Relaxed structures: Fm-3m SrS(100) on Pnma LaAsTe(101)

3 cells of SrS(100) on 1 of LaAsTe(101), with [011] along [010]; the film is strained by +1.9% and −1.8% in the plane and +0.2% along its normal. The learned potential PET-MAD placed the film on the substrate, for up to three pairs of terminations. DFT then relaxed up to 6 Å on each side of the interface, with the rest of the substrate held and the rest of the film rigid, and the same atoms of each slab alone.

The interface (16 As, 16 La, 18 S, 18 Sr and 16 Te atoms), relaxed in r2SCAN+rVV10:
84
Lattice="4.1834 0 0 0 13.0274 0 0 0 56" pbc="T T F"
Te 3.124 1.297 6.866
La 1.031 3.659 7.391
Te 1.055 6.737 8.105
As 3.126 10.321 8.927
La 1.04 12.833 8.966
As 3.119 4.44 9.492
As 1.038 2.943 10.176
La 3.142 7.63 10.404
As 1.037 10.194 10.455
Te 3.135 0.506 11.332
La 3.138 3.692 12.466
Te 1.046 6.168 12.523
Te 3.138 9.535 13.257
La 1.046 12.012 13.314
Te 1.046 2.138 14.416
As 3.138 5.563 15.233
La 1.046 8.066 15.271
As 3.138 12.712 15.717
As 1.046 11.23 16.343
La 3.138 2.849 16.789
As 1.046 5.352 16.827
Te 3.138 8.777 17.644
La 3.138 11.931 18.747
Te 1.046 1.379 18.804
Te 3.138 4.747 19.538
La 1.046 7.223 19.595
Te 1.046 10.376 20.697
As 3.138 0.774 21.514
La 1.046 3.278 21.553
As 3.138 7.924 21.998
As 1.046 6.442 22.624
As 1.046 0.564 23.109
La 3.138 11.088 23.07
Te 3.138 3.989 23.925
La 3.138 7.142 25.028
Te 1.046 9.618 25.085
Te 3.138 12.986 25.819
La 1.046 2.435 25.876
Te 1.046 5.595 26.921
As 3.138 9.033 27.812
La 1.046 11.594 28.001
As 3.138 3.151 28.182
As 1.046 1.666 28.885
La 3.138 6.302 29.226
As 1.046 8.835 29.416
Te 3.138 12.378 30.407
La 3.138 2.444 31.115
Te 1.046 4.891 31.195
Sr 1.047 12.602 33.939
S 3.139 1.967 33.953
Sr 1.047 8.425 34.176
S 3.139 10.557 34.186
S 3.139 6.334 34.341
Sr 1.047 4.277 34.351
Sr 3.139 1.901 37.144
Sr 3.139 10.626 37.142
S 1.047 12.811 37.055
S 1.047 4.073 37.225
Sr 3.139 6.322 37.235
S 1.047 8.469 37.194
S 3.139 1.937 40.18
Sr 1.047 4.108 40.18
S 3.139 6.279 40.18
Sr 1.047 8.45 40.18
S 3.139 10.622 40.18
Sr 1.047 12.793 40.18
Sr 3.139 1.937 43.199
S 1.047 4.108 43.199
Sr 3.139 6.279 43.199
S 1.047 8.45 43.199
Sr 3.139 10.622 43.199
S 1.047 12.793 43.199
S 3.143 1.941 46.203
Sr 1.052 4.112 46.218
S 3.143 6.284 46.203
Sr 1.052 8.454 46.218
S 3.143 10.626 46.203
Sr 1.052 12.797 46.218
Sr 3.144 1.939 49.157
S 1.052 4.111 49.203
Sr 3.144 6.281 49.157
S 1.052 8.454 49.203
Sr 3.144 10.624 49.157
S 1.052 12.796 49.203

The strained slab of Fm-3m SrS(100) alone (18 S and 18 Sr atoms), relaxed in r2SCAN+rVV10:
36
Lattice="4.1834 0 0 0 13.0274 0 0 0 28.8" pbc="T T F"
S 3.142 1.925 6.884
Sr 1.051 4.096 6.93
S 3.142 6.268 6.884
Sr 1.051 8.438 6.93
S 3.142 10.61 6.884
Sr 1.051 12.781 6.93
Sr 3.139 1.924 9.871
S 1.047 4.097 9.888
Sr 3.139 6.266 9.872
S 1.047 8.439 9.888
Sr 3.139 10.609 9.871
S 1.047 12.781 9.888
S 3.138 1.923 12.893
Sr 1.047 4.094 12.893
S 3.138 6.265 12.893
Sr 1.047 8.436 12.893
S 3.138 10.608 12.893
Sr 1.047 12.779 12.893
Sr 3.138 1.923 15.912
S 1.047 4.094 15.912
Sr 3.138 6.265 15.912
S 1.047 8.436 15.912
Sr 3.138 10.608 15.912
S 1.047 12.779 15.912
S 3.142 1.927 18.916
Sr 1.052 4.098 18.932
S 3.142 6.27 18.916
Sr 1.052 8.44 18.932
S 3.142 10.612 18.916
Sr 1.052 12.783 18.932
Sr 3.143 1.925 21.871
S 1.052 4.097 21.916
Sr 3.143 6.267 21.871
S 1.052 8.44 21.916
Sr 3.143 10.61 21.871
S 1.052 12.782 21.916
